Relaxed surfaces of CaSc2O4 (Fd-3m)

Miller indices refer to the conventional cell with roughly a = 9.1 Å. A slab's termination, or an adsorbate's site, needn't be the most stable one. Unless it was free, the lattice is the bulk crystal's, which may come from another functional.

A (100) slab (12 Ca, 48 O and 24 Sc atoms), relaxed in r2SCAN with the first 30 atoms held:
84
Lattice="6.4118 0 0 0 12.8236 0 0 0 28.6215" pbc="T T F"
Ca 3.206 4.809 12.044
Ca 3.206 11.221 12.044
O 1.395 1.603 13.03
O 5.017 1.603 13.03
O 1.395 8.015 13.03
O 5.017 8.015 13.03
Sc 0 0 13.177
Sc 0 3.206 13.177
Sc 0 6.412 13.177
Sc 0 9.618 13.177
O 1.395 4.809 13.325
O 5.017 4.809 13.325
O 1.395 11.221 13.325
O 5.017 11.221 13.325
Ca 3.206 1.603 14.311
Ca 3.206 8.015 14.311
O 0 3.414 15.297
O 0 6.203 15.297
O 0 9.826 15.297
O 0 12.615 15.297
Sc 1.603 4.809 15.444
Sc 4.809 4.809 15.444
Sc 1.603 11.221 15.444
Sc 4.809 11.221 15.444
O 3.206 3.414 15.592
O 3.206 6.203 15.592
O 3.206 9.826 15.592
O 3.206 12.615 15.592
Ca 0 1.603 16.578
Ca 0 8.015 16.578
O 4.637 4.809 8.55
O 1.775 4.809 8.55
O 1.922 11.221 8.569
O 4.49 11.221 8.569
Ca 0 3.196 8.693
Ca 0 6.423 8.692
O 1.803 1.723 8.807
O 4.609 1.723 8.807
O 1.803 7.895 8.807
O 4.609 7.895 8.807
Sc 3.206 9.673 8.75
Sc 3.206 12.769 8.75
Sc 3.206 3.263 8.867
Sc 3.206 6.354 8.867
Ca 0 11.221 9.613
O 3.206 0.191 10.753
O 3.206 2.964 10.847
O 3.206 6.654 10.847
O 3.206 9.426 10.753
Sc 1.579 1.562 10.934
Sc 4.833 1.561 10.934
Sc 1.579 8.056 10.934
Sc 4.833 8.056 10.934
O 0 2.916 10.975
O 0 6.701 10.974
O 0.001 0.15 11.073
O 0.001 9.468 11.073
O 4.523 11.221 17.491
O 1.828 4.809 17.614
O 4.65 4.809 17.577
Sc 3.177 9.633 17.69
O 1.746 11.221 17.668
Sc 3.177 12.808 17.69
O 4.628 1.513 17.843
O 1.845 1.601 17.812
Sc 3.241 3.251 17.769
Sc 3.241 6.367 17.769
O 1.845 8.016 17.812
O 4.628 8.105 17.843
Ca 6.148 11.22 18.859
Ca 0.002 4.809 19.042
O 3.276 0.102 19.844
Sc 4.877 1.548 19.842
Sc 1.62 1.631 19.828
O 3.306 2.841 19.808
O 3.307 6.777 19.808
Sc 1.62 7.986 19.828
Sc 4.878 8.069 19.842
O 3.276 9.516 19.844
O 0.023 2.805 19.974
O 0.024 6.812 19.974
O 0.286 0.091 20.169
O 0.286 9.526 20.169
Ca 2.053 11.22 20.543

A (100) slab (12 Ca, 48 O and 24 Sc atoms), relaxed in r2SCAN:
84
Lattice="9.0677 0 0 0 9.0677 0 0 0 28.6215" pbc="T T F"
Ca 8.693 0.363 8.214
O 2.191 0.282 8.479
O 8.773 6.865 8.483
O 4.244 2.032 8.578
O 7.027 4.814 8.606
O 0.086 2.486 8.716
O 6.57 8.975 8.717
Sc 4.392 0.026 8.759
Sc 2.283 2.344 8.757
O 2.03 4.428 8.844
Sc 9.034 4.662 8.767
Sc 6.712 6.777 8.767
O 4.628 7.032 8.846
Ca 5.645 3.406 9.563
Ca 1.361 7.695 9.68
O 8.887 0.165 10.739
O 2.07 2.435 10.775
O 0.131 4.437 10.776
O 6.616 7.002 10.785
O 4.612 8.94 10.768
Sc 6.748 0.062 10.856
Sc 9.01 2.3 10.858
Sc 2.308 4.531 10.879
Sc 4.52 6.763 10.882
O 6.908 2.169 11.032
O 4.433 4.646 11.058
O 2.455 6.596 11.135
Ca 3.362 1.168 12.046
Ca 7.867 5.669 12.029
O 6.97 0.134 12.946
O 8.931 2.076 12.951
Sc 6.808 2.26 13.149
O 2.442 4.638 13.053
O 4.409 6.622 13.061
Sc 0.014 9.023 13.097
Sc 4.548 4.519 13.163
Sc 2.285 6.756 13.192
O 4.71 2.396 13.292
O 0.132 6.916 13.282
O 2.098 8.881 13.26
O 6.688 4.373 13.384
Ca 1.087 3.395 14.282
Ca 5.708 7.928 14.286
O 0.107 8.906 15.183
O 6.664 2.383 15.285
O 4.698 4.348 15.307
O 2.085 6.93 15.275
Sc 4.51 2.222 15.375
Sc 9.056 6.794 15.418
Sc 2.248 9.053 15.404
O 4.353 0.105 15.514
O 2.387 2.088 15.506
Sc 6.782 4.489 15.47
O 8.893 4.668 15.621
O 6.932 6.609 15.617
Ca 7.996 1.135 16.538
Ca 3.433 5.702 16.522
O 4.34 2.062 17.432
O 2.363 0.112 17.509
O 8.955 6.703 17.535
Sc 2.276 2.229 17.686
Sc 0.047 4.596 17.711
Sc 6.853 6.834 17.71
Sc 4.487 9.065 17.689
O 0.179 2.468 17.783
O 2.183 4.406 17.799
O 6.976 4.699 17.829
O 4.726 6.969 17.793
O 6.664 8.971 17.792
Ca 5.434 3.162 18.887
Ca 1.151 7.939 19.004
O 2.167 2.498 19.721
O 4.766 8.962 19.723
Sc 6.829 0.128 19.801
Sc 0.083 2.243 19.8
Sc 2.404 4.56 19.808
Sc 4.512 6.878 19.81
O 0.225 4.441 19.85
O 6.709 7.02 19.852
O 8.836 0.281 19.961
O 2.551 6.565 19.989
O 7.09 2.331 20.085
O 4.605 4.816 20.088
Ca 7.17 4.897 20.354

A (100) slab (6 Ca, 24 O and 12 Sc atoms), relaxed in r2SCAN with the first 14 atoms held:
42
Lattice="6.4118 0 0 0 6.4118 0 0 0 27.6354" pbc="T T F"
O 0.208 0 12.044
O 2.998 0 12.044
Sc 1.603 1.603 12.191
Sc 1.603 4.809 12.191
O 0.208 3.206 12.339
O 2.998 3.206 12.339
Ca 4.809 0 13.325
O 1.603 1.811 14.311
O 1.603 4.6 14.311
Sc 0 3.206 14.458
Sc 3.206 3.206 14.458
O 4.809 1.811 14.605
O 4.809 4.6 14.605
Ca 1.603 0 15.592
O 3.529 3.206 7.652
O 6.089 3.206 7.652
O 3.472 0 7.849
O 6.146 0 7.849
Sc 4.809 1.638 7.782
Sc 4.809 4.774 7.782
Ca 1.603 3.206 8.63
O 4.809 1.368 9.831
O 4.809 5.044 9.831
Sc 0.03 0 9.853
Sc 3.176 0 9.853
O 1.603 1.437 10.123
O 1.603 4.975 10.123
Ca 4.809 3.206 10.974
Sc 4.809 1.632 16.663
O 3.442 3.206 16.655
O 6.176 3.206 16.655
Sc 4.809 4.78 16.663
O 3.426 0 16.887
O 6.192 0 16.887
Ca 1.603 3.206 17.894
Sc 0.071 0 18.862
Sc 3.135 0 18.862
O 4.809 1.381 18.951
O 4.809 5.031 18.951
O 1.603 1.337 19.091
O 1.603 5.075 19.091
Ca 4.809 3.206 20.017

A (311) slab (16 Ca, 64 O and 32 Sc atoms), relaxed in r2SCAN:
112
Lattice="11.1056 0 0 3.7019 12.2777 0 0 0 25.956" pbc="T T F"
Sc 6.794 6.303 7.615
O 7.556 4.666 8.136
O 8.337 7.253 8.121
O 10.358 10.122 8.149
O 7.622 1.174 8.163
O 2.895 7.538 8.329
O 1.904 4.455 8.43
O 0.971 1.353 8.469
Ca 9.846 1.841 8.508
Ca 11.856 8.354 8.507
O 3.796 10.587 8.561
Sc 3.425 5.663 8.902
O 5.411 6.726 8.905
Sc 4.413 8.745 8.942
Sc 2.559 2.503 8.959
Sc 11.279 11.656 8.985
Sc 5.427 11.823 9.007
Ca 6.508 2.853 9.078
Sc 9.215 5.593 9.093
Ca 8.537 9.314 9.098
O 3.447 0.676 9.287
O 4.366 3.755 9.461
O 6.292 9.801 9.466
O 10.108 3.836 9.68
O 10.929 6.566 9.673
O 9.398 0.33 10.02
O 12.282 9.87 10.016
Sc 11.956 4.759 10.195
Sc 13.962 10.863 10.472
O 1.943 3.039 10.809
O 2.754 5.686 10.778
O 8.516 5.816 10.921
O 3.988 8.993 10.868
O 4.776 11.704 10.908
O 10.451 11.899 10.87
O 7.508 2.745 11.13
Ca 6.386 6.455 11.105
Ca 4.593 0.289 11.156
O 9.41 8.891 11.182
Sc 3.74 3.919 11.507
Sc 5.732 9.971 11.541
Sc 8.336 0.822 11.714
Sc 9.204 3.89 11.673
Sc 10.186 7.004 11.688
Sc 11.153 10.035 11.727
Ca 0.786 1.422 11.795
Ca 2.728 7.56 11.99
O 10.96 5.06 12.06
O 4.625 2.197 12.314
O 5.425 4.892 12.349
O 12.838 11.197 12.308
O 9.87 2.095 12.439
O 6.569 8.236 12.418
O 7.392 10.935 12.386
O 11.759 8.121 12.454
Sc 6.431 3.087 12.93
Sc 8.376 9.19 13.026
O 8.239 4.042 13.538
O 3.048 4.157 13.502
O 4.938 10.183 13.517
O 1.969 1.081 13.648
O 7.416 1.342 13.57
O 9.382 7.386 13.607
O 10.183 10.08 13.642
O 3.848 7.217 13.896
Ca 12.08 4.718 13.966
Sc 3.654 2.243 14.229
Ca 14.022 10.856 14.162
Sc 6.471 11.456 14.242
Sc 4.622 5.274 14.268
Sc 5.603 8.387 14.283
Sc 9.075 2.307 14.415
Sc 11.068 8.359 14.449
O 5.398 3.387 14.774
O 7.299 9.532 14.827
Ca 10.215 11.989 14.8
Ca 8.422 5.822 14.851
O 10.031 0.573 15.048
O 6.292 6.462 15.035
O 4.356 0.379 15.086
O 10.82 3.285 15.088
O 12.865 9.239 15.147
O 12.054 6.591 15.178
Sc 0.846 1.415 15.484
Sc 2.852 7.519 15.761
O 2.525 2.407 15.94
O 5.409 11.948 15.936
O 3.878 5.712 16.283
O 4.699 8.442 16.276
O 8.515 2.477 16.49
O 10.441 8.523 16.495
O 11.361 11.602 16.669
Sc 9.38 0.455 16.949
Ca 6.271 2.964 16.858
Sc 5.593 6.685 16.863
Ca 8.299 9.425 16.878
Sc 3.529 0.622 16.971
Sc 10.394 3.533 17.014
Sc 12.248 9.774 16.997
O 9.396 5.552 17.051
Sc 11.383 6.615 17.054
O 11.011 1.69 17.395
Ca 2.952 3.923 17.449
Ca 4.962 10.436 17.448
O 12.904 7.823 17.526
O 13.837 10.925 17.487
O 11.913 4.739 17.628
O 4.45 2.156 17.807
O 6.47 5.025 17.835
O 7.251 7.612 17.82
O 7.185 11.103 17.793
Sc 8.013 5.974 18.341
